Relaxed structures from a DFT study of a regular Zn-O bond near the interface of amorphous HfO2 on amorphous InGaZn4O7

They can include metastable forms and reference structures, such as a clean host or a free molecule. Learned potentials proposed many of the starting structures, and made any amorphous part.

A reaction's end (FGa11HHf40In11O157Zn44), relaxed in r2SCAN:
265
Lattice="11 0 0 0 11 0 0 0 26.5684" pbc="T T T"
O 4.41 8.617 0.126
O 10.968 7.116 0.546
O 2.978 6.473 0.644
In 1.468 2.517 0.858
O 6.789 8.97 0.906
O 9.729 9.492 0.868
Zn 0.166 10.785 1.05
Zn 7.35 7.106 1.105
O 6.184 5.548 1.311
Zn 5.899 1.797 1.437
Zn 2.877 8.368 1.429
O 1.307 4.486 1.48
O 1.881 9.969 1.453
O 5.175 10.979 1.518
In 8 10.513 1.581
O 10.857 1.571 2.026
Zn 4.43 6.005 1.968
Zn 3.332 0.059 2.162
Zn 10.174 7.915 2.178
O 7.798 1.443 2.306
O 2.621 1.855 2.488
Zn 5.549 9.14 2.49
O 5.381 3.252 2.575
O 8.896 4.123 2.682
Zn 6.918 4.363 2.701
Ga 9.297 2.359 2.78
O 8.428 7.252 2.78
O 4.246 7.804 2.863
Zn 1.466 5.177 3.233
O 3.45 5.427 3.616
O 7.05 9.954 3.575
Zn 0.981 1.835 3.728
O 0.107 6.51 3.654
In 3.73 3.214 3.751
O 10.256 9.174 3.915
O 3.984 10.575 4.016
In 9.036 5.707 4.129
Zn 5.787 0.222 4.389
O 1.712 3.527 4.449
O 9.954 1.873 4.518
Zn 8.205 8.683 4.45
O 7.081 4.875 4.627
Ga 3.632 7.062 4.587
O 2.188 8.349 4.575
Zn 10.129 10.936 4.736
Ga 0.398 7.954 4.776
O 5.027 2.053 5.033
O 1.263 0.294 5.102
Ga 2.733 10.028 5.18
Zn 6.362 3.356 5.486
O 8.264 7.195 5.671
O 5.046 7.386 5.714
Zn 1.036 4.681 5.936
O 10.037 4.955 5.869
Zn 9.552 3.061 6.113
Zn 6.516 6.137 6.103
O 8.883 10.394 6.121
O 2.356 6.083 6.292
O 6.003 10.836 6.389
O 0.074 7.934 6.579
Ga 1.171 1.342 6.658
O 7.761 2.415 6.742
Zn 4.665 1.293 6.769
Zn 5.352 8.98 6.767
O 0.446 2.987 6.937
O 5.337 4.501 6.875
O 3.286 9.489 6.894
Ga 7.676 0.498 6.963
In 9.451 6.571 7.334
O 2.844 1.124 7.408
Zn 10.181 9.558 7.384
Zn 3.695 5.288 7.487
Zn 1.97 7.641 7.568
O 0.09 0.289 7.722
O 7.61 5.532 7.972
In 6.57 3.654 8.425
O 6.329 8.339 8.372
O 5.229 2.014 8.493
Ga 2.649 10.446 8.479
Zn 0.621 3.875 8.738
O 10.669 5.566 8.742
O 7.689 0.269 8.777
O 9.383 8.385 8.767
O 1.445 9.069 8.849
O 2.588 4.132 8.889
O 3.48 6.886 8.862
Zn 3.302 2.344 9.207
Ga 0.221 0.914 9.461
Zn 4.612 8.347 9.477
In 6.713 6.458 9.616
O 4.188 10.242 9.602
Zn 5.721 0.569 9.664
O 2.025 0.76 9.834
O 10.65 2.584 9.826
In 7.683 9.347 9.828
O 5.332 4.881 10.012
In 10.927 8.926 10.327
O 7.357 3.127 10.418
O 10.095 10.866 10.415
Zn 8.25 1.366 10.457
In 3.282 5.482 10.455
Ga 10.239 5.907 10.474
O 8.395 6.12 10.892
O 6.032 7.989 10.885
O 4.087 2.044 11.014
O 0.507 7.092 11.103
O 6.88 10.997 11.132
Zn 5.567 3.336 11.365
O 8.906 8.852 11.523
In 3.33 10.981 11.53
Zn 8.359 4.285 11.7
O 10.367 4.54 11.721
Zn 10.742 2.624 11.79
O 1.592 9.779 11.918
O 2.262 4.549 12.073
O 3.693 6.871 12.101
Zn 2.054 7.939 12.185
O 9.045 1.599 12.34
Zn 9.364 10.621 12.258
Zn 2.808 2.65 12.462
Zn 8.243 7.365 12.577
Ga 5.16 7.917 12.606
O 4.697 9.726 12.617
O 1.016 1.813 12.961
Zn 0.557 5.439 13.035
Zn 6.35 10.822 12.994
O 5.037 3.945 13.116
O 3.698 0.98 13.47
O 6.502 6.948 13.46
O 8.101 4.11 13.613
Zn 3.473 5.112 13.578
Zn 1.058 10.857 13.645
O 1.389 7.092 13.797
O 6.505 1.617 13.899
Ga 8.239 2.28 13.929
O 9.546 6.677 13.877
O 10.222 9.976 13.871
Zn 6.34 4.948 14.165
Zn 10.753 8.118 14.307
O 7.181 9.561 14.266
O 2.891 3.21 14.532
O 10.878 4.256 14.539
Zn 4.075 10.197 14.567
O 4.514 8.166 14.737
Hf 4.726 2.187 14.841
O 2.168 9.667 14.844
Hf 1.036 2.67 14.969
O 9.377 1.558 15.21
Hf 9.281 5.26 15.332
Hf 8.749 10.319 15.349
O 3.119 5.715 15.406
Hf 2.606 7.657 15.429
Hf 6.527 7.822 15.538
O 1.058 0.815 15.605
O 7.34 5.939 15.664
O 5.355 3.967 15.814
O 4.848 0.428 15.941
O 8.494 8.356 16.114
O 0.664 7.996 16.172
O 8.245 3.751 16.27
O 7.54 0.478 16.494
O 10.25 9.996 16.611
O 1.485 3.451 16.809
Hf 1.279 10.178 16.767
F 3.777 2.4 16.874
Hf 3.342 4.49 17.017
O 5.4 6.591 17.008
O 9.861 6.013 17.129
O 5.945 9.052 17.075
O 2.921 8.763 17.174
Hf 8.699 2.045 17.27
Hf 6.618 4.759 17.375
H 2.82 1.155 17.545
Hf 10.095 8.017 17.471
Hf 5.885 0.002 17.648
O 2.076 0.734 18.025
O 10.246 1.012 18.234
O 10.149 3.502 18.219
O 2.944 6.145 18.223
Hf 4.46 7.887 18.204
O 7.262 2.937 18.383
O 4.887 4.27 18.412
Hf 0.811 2.404 18.511
O 0.369 9.423 18.636
O 7.7 5.914 18.768
O 7.587 0.373 18.933
O 8.777 8.704 18.912
O 4.724 9.869 18.967
O 5.127 1.47 19.197
O 2.331 3.759 19.167
Hf 9.54 5.162 19.241
O 0.295 6.876 19.322
Hf 9.413 10.621 19.56
O 5.647 7.421 19.831
Hf 4.212 3.223 20.023
Hf 1.886 5.678 20.005
Hf 7.225 2.017 20.333
Hf 7.67 7.707 20.276
Hf 1.098 8.772 20.36
O 0.649 2.013 20.505
O 8.617 3.725 20.487
O 2.817 7.577 20.495
O 2.408 10.327 20.547
Hf 4.377 10.976 20.551
O 10.973 4.683 20.732
O 9.03 1.176 20.797
O 9.012 6.458 20.952
O 10.907 10.358 21.049
O 5.883 3.425 21.096
O 3.567 4.987 21.136
O 3.352 1.679 21.163
O 8.375 9.551 21.27
O 6.203 0.507 21.398
Hf 10.04 2.775 21.57
Hf 4.71 7.406 21.663
Hf 1.605 0.729 21.839
O 4.721 9.461 21.9
O 6.73 8.001 22.147
O 10.977 8.014 22.063
O 1.431 5.984 22.289
Hf 10.249 5.913 22.473
O 5.742 5.895 22.624
O 7.832 2.511 22.665
Hf 6.614 10.053 22.718
Hf 9.902 9.876 22.841
O 10.855 1.174 22.933
O 1.751 3.28 22.959
Hf 6.558 4.08 22.957
O 1.679 9.739 23.008
Hf 2.975 4.707 23.103
O 10.318 3.961 23.21
O 3.569 7.298 23.342
O 8.283 5.495 23.425
Hf 1.542 7.73 23.476
O 4.638 3.502 23.627
O 8.303 10.895 23.56
O 2.367 1.017 23.788
O 8.849 8.277 23.778
Hf 7.126 7.083 24.087
O 5.741 0.597 24.215
Hf 0.56 2.478 24.488
O 10.965 6.721 24.471
O 6.064 8.892 24.498
Hf 7.765 1.518 24.653
O 10.807 9.665 24.725
Hf 4.075 1.907 24.849
O 2.471 5.683 24.842
Zn 9.154 4.151 24.9
O 7.202 3.593 24.961
Hf 1.864 10.443 25.013
O 9.558 2.104 25.093
O 5.615 6.118 25.241
O 2.164 8.419 25.294
Hf 3.928 7.164 25.46
O 2.414 2.913 25.606
Hf 9.861 8.103 25.645
O 0.001 4.109 25.745
O 3.685 0.039 25.756
O 8.2 7.003 25.905
O 0.822 0.886 26.049
Hf 5.574 10.188 26.056
O 7.301 0.384 26.309
Zn 5.929 4.407 26.26
O 5.144 2.602 26.369
Hf 1.116 5.644 26.404

A reaction's end (FGa11HHf40In11O157Zn44), relaxed in r2SCAN:
265
Lattice="11 0 0 0 11 0 0 0 26.5684" pbc="T T T"
O 4.343 8.609 0.169
O 10.933 7.105 0.557
O 2.914 6.477 0.675
In 1.454 2.498 0.834
O 6.744 8.96 0.917
O 9.693 9.486 0.871
Zn 7.316 7.103 1.12
Zn 0.142 10.766 1.052
O 6.154 5.543 1.33
Zn 5.906 1.769 1.399
O 1.283 4.457 1.472
Zn 2.82 8.352 1.479
O 5.139 10.966 1.543
O 1.813 9.938 1.578
In 7.971 10.495 1.591
O 10.85 1.558 2.02
Zn 4.407 6.021 1.963
Zn 3.299 0.043 2.159
Zn 10.161 7.928 2.171
O 7.793 1.416 2.352
O 2.62 1.853 2.46
Zn 5.513 9.131 2.512
O 5.425 3.207 2.579
O 8.906 4.113 2.656
Zn 6.932 4.354 2.68
Ga 9.297 2.347 2.769
O 8.421 7.248 2.776
O 4.225 7.788 2.889
Zn 1.477 5.161 3.21
O 3.455 5.399 3.605
O 0.123 6.497 3.637
O 7.038 9.934 3.576
Zn 0.988 1.834 3.7
In 3.744 3.2 3.71
O 10.259 9.164 3.892
O 3.999 10.578 4.009
In 9.058 5.699 4.097
Zn 5.8 0.25 4.342
O 1.731 3.509 4.437
Zn 8.212 8.677 4.436
O 9.972 1.874 4.509
O 7.11 4.874 4.606
Ga 3.621 7.025 4.607
O 2.196 8.342 4.572
Ga 0.408 7.95 4.744
Zn 10.156 10.934 4.689
O 5.039 2.054 5.012
O 1.274 0.284 5.073
Ga 2.744 10.021 5.153
Zn 6.377 3.353 5.437
O 8.288 7.19 5.654
O 5.059 7.363 5.709
O 10.067 4.956 5.84
Zn 1.063 4.682 5.899
Zn 9.577 3.068 6.086
Zn 6.547 6.135 6.071
O 8.915 10.385 6.077
O 2.399 6.091 6.239
O 6.031 10.842 6.357
Ga 1.194 1.35 6.614
O 0.105 7.931 6.552
Zn 4.688 1.29 6.738
O 7.783 2.419 6.705
Zn 5.393 8.983 6.702
O 5.369 4.495 6.845
Ga 7.712 0.503 6.893
O 0.472 2.993 6.914
O 3.323 9.482 6.862
In 9.487 6.568 7.296
Zn 10.223 9.569 7.337
O 2.867 1.123 7.362
Zn 3.735 5.298 7.44
Zn 2.015 7.665 7.511
O 0.116 0.306 7.69
O 7.653 5.518 7.939
O 6.379 8.34 8.314
In 6.602 3.648 8.377
Ga 2.694 10.457 8.431
O 5.254 2.009 8.471
O 7.745 0.27 8.709
Zn 0.678 3.879 8.698
O 10.71 5.556 8.697
O 9.428 8.384 8.716
O 2.639 4.146 8.832
O 3.516 6.896 8.818
O 1.487 9.087 8.796
Zn 3.345 2.36 9.175
Ga 0.284 0.927 9.425
Zn 4.663 8.35 9.406
O 4.246 10.249 9.541
Zn 5.802 0.53 9.559
In 6.758 6.453 9.567
O 2.09 0.774 9.797
O 10.758 2.601 9.835
In 7.738 9.334 9.757
O 5.373 4.887 9.985
In 10.971 8.931 10.262
Zn 8.3 1.361 10.354
O 7.396 3.127 10.361
In 3.325 5.488 10.402
Ga 10.307 5.904 10.428
O 10.155 10.868 10.358
O 8.459 6.126 10.836
O 6.071 7.981 10.823
O 4.08 2.127 11.012
O 0.574 7.099 11.023
O 6.941 10.966 11.049
Zn 5.605 3.346 11.335
O 8.96 8.866 11.459
In 3.423 10.996 11.463
Zn 8.429 4.282 11.599
O 10.432 4.555 11.704
Zn 10.816 2.63 11.8
O 1.667 9.793 11.82
O 2.311 4.569 12.02
O 3.748 6.869 12.08
Zn 2.108 7.953 12.093
O 9.095 1.621 12.185
Zn 9.422 10.638 12.2
Zn 2.742 2.632 12.416
Zn 8.329 7.381 12.5
Ga 5.211 7.931 12.544
O 4.759 9.726 12.556
Zn 6.428 10.748 12.904
Zn 0.639 5.465 12.98
O 0.985 1.835 13.11
O 5.21 4.051 13.113
O 3.725 0.949 13.393
O 6.592 7.035 13.402
O 8.199 4.122 13.534
Zn 3.564 5.141 13.513
Zn 1.123 10.823 13.515
O 6.473 1.626 13.602
Ga 8.194 2.276 13.701
O 1.402 7.139 13.697
O 10.278 9.984 13.789
O 9.543 6.706 13.867
Zn 6.504 5.101 14.029
Zn 10.771 8.142 14.291
O 7.234 9.597 14.296
O 3.044 3.261 14.356
Zn 4.115 10.289 14.541
Hf 4.835 2.252 14.644
O 0.049 4.392 14.603
O 4.609 8.237 14.714
O 2.209 9.699 14.75
O 9.059 1.4 15.004
Hf 1.232 2.873 15.084
Hf 9.324 5.287 15.309
O 3.18 5.801 15.326
Hf 2.626 7.733 15.291
Hf 8.847 10.345 15.368
F 1.85 0.92 15.487
Hf 6.604 7.907 15.5
O 7.324 5.961 15.636
O 4.872 0.67 15.959
O 5.246 3.792 15.962
O 0.675 7.978 16.104
O 8.276 3.786 16.212
O 8.649 8.424 16.173
H 10.86 1.062 16.321
O 10.592 10.403 16.397
O 10.917 2.044 16.475
O 7.684 0.339 16.737
O 2.014 3.507 16.854
Hf 1.526 10.212 16.889
O 5.311 6.459 17.008
Hf 3.546 4.821 17.082
O 9.862 6.006 17.102
O 3.002 8.728 17.071
O 5.969 9.033 17.059
Hf 8.824 2.075 17.161
Hf 6.667 4.668 17.378
Hf 10.228 7.933 17.515
Hf 5.871 0.041 17.69
O 1.884 0.739 18.062
Hf 4.503 7.881 18.178
O 7.293 2.801 18.314
O 10.195 3.585 18.289
O 2.993 6.267 18.391
O 9.974 1.02 18.503
Hf 0.849 2.373 18.496
O 4.917 4.221 18.485
O 0.563 9.259 18.518
O 7.663 5.838 18.726
O 4.629 9.888 18.906
O 8.877 8.638 18.976
O 7.281 0.159 19.199
O 5.046 1.505 19.203
Hf 9.512 5.151 19.285
O 0.187 6.773 19.29
O 2.217 3.796 19.363
Hf 9.18 10.629 19.665
O 5.609 7.429 19.847
Hf 4.123 3.234 20.082
Hf 1.76 5.651 20.173
Hf 7.116 2.003 20.336
Hf 7.632 7.726 20.33
Hf 1.03 8.809 20.393
O 0.534 1.999 20.526
O 8.536 3.672 20.487
Hf 4.309 10.969 20.541
O 2.335 10.34 20.567
O 2.634 7.566 20.735
O 10.86 4.708 20.846
O 8.844 1.128 20.962
O 8.879 6.42 21.023
O 10.784 10.325 21.031
O 5.817 3.406 21.146
O 3.285 1.67 21.165
O 3.549 5.033 21.23
O 8.253 9.512 21.342
O 6.044 0.56 21.51
Hf 9.933 2.74 21.596
Hf 4.643 7.326 21.687
Hf 1.524 0.761 21.831
O 4.657 9.419 21.853
O 10.909 7.943 22.057
O 6.641 7.974 22.195
O 1.365 5.888 22.367
Hf 10.14 5.895 22.552
O 5.715 5.865 22.677
Hf 6.502 10.045 22.745
O 7.783 2.514 22.758
O 1.675 3.196 22.928
Hf 9.847 9.843 22.875
O 10.787 1.127 22.974
Hf 6.489 4.043 23.018
O 1.525 9.712 22.98
Hf 2.896 4.623 23.169
O 10.243 3.908 23.258
O 3.553 7.297 23.388
Hf 1.521 7.694 23.432
O 8.227 5.453 23.507
O 8.226 10.835 23.611
O 4.575 3.453 23.655
O 2.36 0.955 23.764
O 8.828 8.205 23.777
Hf 7.058 7.065 24.113
O 5.672 0.564 24.279
Hf 0.468 2.464 24.498
O 10.95 6.709 24.495
O 5.997 8.875 24.534
Hf 7.72 1.486 24.678
O 10.72 9.679 24.764
Hf 4.015 1.852 24.87
O 2.447 5.653 24.877
O 7.123 3.553 25.037
Zn 9.073 4.119 24.961
Hf 1.786 10.421 24.975
O 9.499 2.068 25.161
O 5.557 6.106 25.283
O 2.108 8.412 25.263
O 2.334 2.91 25.55
Hf 3.873 7.163 25.488
Hf 9.823 8.079 25.654
O 3.596 0.007 25.8
O 10.932 4.099 25.768
O 8.154 7.003 25.927
O 0.789 0.864 26.054
Hf 5.506 10.173 26.093
Zn 5.843 4.385 26.298
O 7.212 0.415 26.372
O 5.014 2.6 26.41
Hf 1.065 5.628 26.407

A reaction's end (FGa11HHf40In11O157Zn44), relaxed in HSE06:
265
Lattice="11 0 0 0 11 0 0 0 26.5684" pbc="T T T"
O 4.427 8.629 0.078
O 10.974 7.124 0.542
O 2.984 6.489 0.613
In 1.477 2.537 0.853
O 6.805 8.982 0.88
O 9.736 9.505 0.876
Zn 0.172 10.807 1.038
Zn 7.354 7.109 1.091
O 6.18 5.553 1.302
Zn 2.879 8.397 1.345
Zn 5.897 1.81 1.424
O 1.887 9.991 1.442
O 1.329 4.504 1.464
In 8.004 10.525 1.55
O 5.169 10.992 1.489
Zn 4.417 6.009 1.934
O 10.869 1.6 2.012
Zn 3.331 0.083 2.165
Zn 10.183 7.914 2.187
O 7.816 1.445 2.268
Zn 5.565 9.186 2.447
O 2.62 1.879 2.484
O 5.365 3.255 2.574
O 8.881 4.122 2.694
Zn 6.9 4.372 2.705
Ga 9.3 2.365 2.761
O 8.435 7.241 2.776
O 4.262 7.842 2.791
Zn 1.475 5.191 3.226
O 3.457 5.474 3.621
O 7.061 9.964 3.556
Zn 0.981 1.854 3.73
O 0.104 6.504 3.673
In 3.726 3.229 3.75
O 10.272 9.162 3.932
O 3.979 10.564 4.009
In 9.021 5.699 4.133
Zn 5.777 0.206 4.407
O 1.721 3.548 4.439
Zn 8.206 8.654 4.404
O 9.953 1.869 4.493
Ga 3.706 7.153 4.479
O 7.061 4.874 4.626
O 2.204 8.337 4.619
Zn 10.126 10.932 4.735
Ga 0.408 7.935 4.798
O 4.998 2.074 5.04
O 1.272 0.307 5.109
Ga 2.734 10.038 5.19
Zn 6.342 3.365 5.517
O 8.249 7.186 5.667
O 5.049 7.42 5.68
Zn 0.988 4.643 5.949
O 9.993 4.937 5.866
Zn 9.531 3.037 6.102
Zn 6.493 6.142 6.091
O 8.89 10.439 6.136
O 2.239 6.008 6.449
O 6.007 10.852 6.387
O 0.027 7.92 6.585
Ga 1.169 1.324 6.68
Zn 4.648 1.292 6.775
O 7.745 2.418 6.753
Zn 5.335 8.992 6.794
O 0.41 2.952 6.944
O 5.335 4.523 6.904
O 3.327 9.57 6.893
Ga 7.665 0.511 6.977
In 9.425 6.55 7.329
O 2.834 1.15 7.437
Zn 10.143 9.549 7.378
Zn 3.663 5.255 7.521
O 0.134 0.237 7.745
Zn 1.869 7.521 7.671
O 7.604 5.529 8.004
In 6.554 3.663 8.446
O 6.312 8.334 8.394
O 5.239 2.015 8.498
Ga 2.643 10.425 8.487
Zn 0.615 3.871 8.745
O 10.655 5.569 8.745
O 7.684 0.252 8.784
O 9.361 8.377 8.769
O 2.58 4.106 8.949
O 3.481 6.858 8.918
O 1.46 9.026 8.867
Zn 3.298 2.317 9.22
Ga 0.234 0.891 9.473
Zn 4.6 8.332 9.508
In 6.709 6.451 9.634
O 4.181 10.228 9.618
Zn 5.71 0.55 9.656
O 2.029 0.722 9.848
O 10.669 2.558 9.831
In 7.668 9.337 9.835
O 5.342 4.872 10.035
In 10.904 8.91 10.302
O 7.353 3.119 10.424
O 10.111 10.843 10.422
Zn 8.232 1.356 10.467
In 3.302 5.458 10.486
Ga 10.226 5.905 10.476
O 8.389 6.108 10.9
O 6.035 7.97 10.899
O 4.085 2.017 11.025
O 0.474 7.103 11.104
O 6.876 10.984 11.129
Zn 5.561 3.31 11.377
O 8.891 8.843 11.513
In 3.335 10.964 11.543
Zn 8.366 4.275 11.701
O 10.371 4.534 11.712
Zn 10.738 2.613 11.792
O 1.609 9.782 11.941
O 2.272 4.549 12.093
O 3.689 6.876 12.105
Zn 2.038 7.929 12.182
O 9.043 1.586 12.34
Zn 9.371 10.6 12.255
Zn 2.811 2.642 12.472
Zn 8.241 7.358 12.581
Ga 5.154 7.911 12.616
O 4.7 9.718 12.629
O 1.018 1.818 12.971
Zn 0.546 5.43 13.045
Zn 6.346 10.817 12.993
O 5.041 3.938 13.129
O 3.705 0.974 13.477
O 6.496 6.952 13.475
O 8.105 4.098 13.616
Zn 3.473 5.098 13.6
Zn 1.058 10.848 13.652
O 1.386 7.09 13.803
O 6.506 1.614 13.895
Ga 8.237 2.271 13.924
O 9.545 6.668 13.886
O 10.214 9.972 13.878
Zn 6.353 4.938 14.174
Zn 10.749 8.112 14.317
O 7.189 9.566 14.273
O 2.897 3.202 14.545
O 10.876 4.248 14.551
Zn 4.072 10.192 14.583
Hf 4.732 2.185 14.838
O 4.51 8.161 14.752
O 2.168 9.665 14.865
Hf 1.04 2.663 14.97
O 9.357 1.554 15.214
Hf 9.282 5.257 15.345
O 3.112 5.713 15.423
Hf 2.6 7.654 15.434
Hf 8.749 10.321 15.359
Hf 6.53 7.823 15.539
O 1.046 0.813 15.606
O 7.346 5.938 15.669
O 5.356 3.962 15.823
O 4.86 0.434 15.943
O 8.498 8.357 16.116
O 0.662 8.001 16.179
O 8.243 3.757 16.281
O 7.543 0.478 16.506
O 10.249 9.994 16.616
O 1.479 3.445 16.809
Hf 1.276 10.176 16.77
F 3.772 2.395 16.88
Hf 3.336 4.48 17.026
O 5.417 6.596 17.012
O 9.863 6.019 17.142
O 5.944 9.057 17.072
O 2.918 8.755 17.18
Hf 8.697 2.05 17.274
Hf 6.613 4.762 17.373
H 2.813 1.162 17.543
Hf 10.092 8.025 17.473
Hf 5.889 0.006 17.649
O 2.072 0.738 18.018
O 10.242 1.017 18.236
O 10.149 3.499 18.214
O 2.953 6.144 18.224
Hf 4.473 7.898 18.195
O 7.263 2.941 18.385
O 4.885 4.269 18.41
Hf 0.81 2.404 18.509
O 0.362 9.432 18.637
O 7.698 5.919 18.779
O 7.59 0.379 18.937
O 8.778 8.709 18.913
O 4.73 9.873 18.963
O 5.132 1.467 19.2
O 2.337 3.76 19.15
Hf 9.527 5.146 19.245
O 0.328 6.904 19.339
Hf 9.415 10.626 19.563
O 5.652 7.433 19.828
Hf 4.212 3.221 20.018
Hf 1.9 5.688 19.992
Hf 7.226 2.017 20.332
Hf 7.677 7.7 20.265
Hf 1.1 8.768 20.354
O 0.652 2.016 20.504
O 8.621 3.721 20.484
O 2.826 7.577 20.5
Hf 4.382 10.978 20.548
O 2.416 10.324 20.552
O 10.975 4.687 20.719
O 9.033 1.179 20.795
O 9.029 6.459 20.937
O 10.911 10.355 21.046
O 5.884 3.426 21.089
O 3.559 4.971 21.128
O 3.352 1.674 21.152
O 8.384 9.552 21.27
O 6.205 0.507 21.392
Hf 10.044 2.77 21.567
Hf 4.719 7.422 21.657
Hf 1.606 0.727 21.831
O 4.739 9.466 21.895
O 6.743 7.999 22.134
O 10.984 8.018 22.065
O 1.433 5.991 22.284
Hf 10.264 5.912 22.453
O 5.74 5.904 22.616
O 7.826 2.515 22.654
Hf 6.636 10.051 22.701
Hf 9.912 9.874 22.839
O 10.865 1.184 22.926
Hf 6.559 4.09 22.942
O 1.754 3.289 22.967
O 1.671 9.748 23.007
Hf 2.975 4.714 23.091
O 10.321 3.968 23.195
O 3.569 7.308 23.329
O 8.287 5.506 23.404
Hf 1.542 7.734 23.474
O 8.314 10.9 23.549
O 4.638 3.515 23.619
O 2.37 1.024 23.777
O 8.857 8.29 23.78
Hf 7.142 7.091 24.078
O 5.753 0.61 24.209
Hf 0.566 2.484 24.486
O 10.972 6.73 24.47
O 6.085 8.904 24.472
Hf 7.769 1.526 24.631
O 10.816 9.667 24.725
Hf 4.077 1.917 24.839
O 2.475 5.698 24.826
O 7.206 3.601 24.938
Zn 9.161 4.155 24.882
Hf 1.869 10.455 24.999
O 9.56 2.12 25.078
O 5.626 6.133 25.228
O 2.172 8.43 25.282
Hf 3.937 7.171 25.429
O 2.42 2.914 25.608
Hf 9.869 8.11 25.643
O 3.695 0.048 25.727
O 0.012 4.117 25.737
O 8.214 7.004 25.894
O 0.831 0.9 26.037
Hf 5.587 10.204 26.027
Zn 5.938 4.417 26.238
O 7.311 0.39 26.286
O 5.149 2.614 26.352
Hf 1.119 5.654 26.386
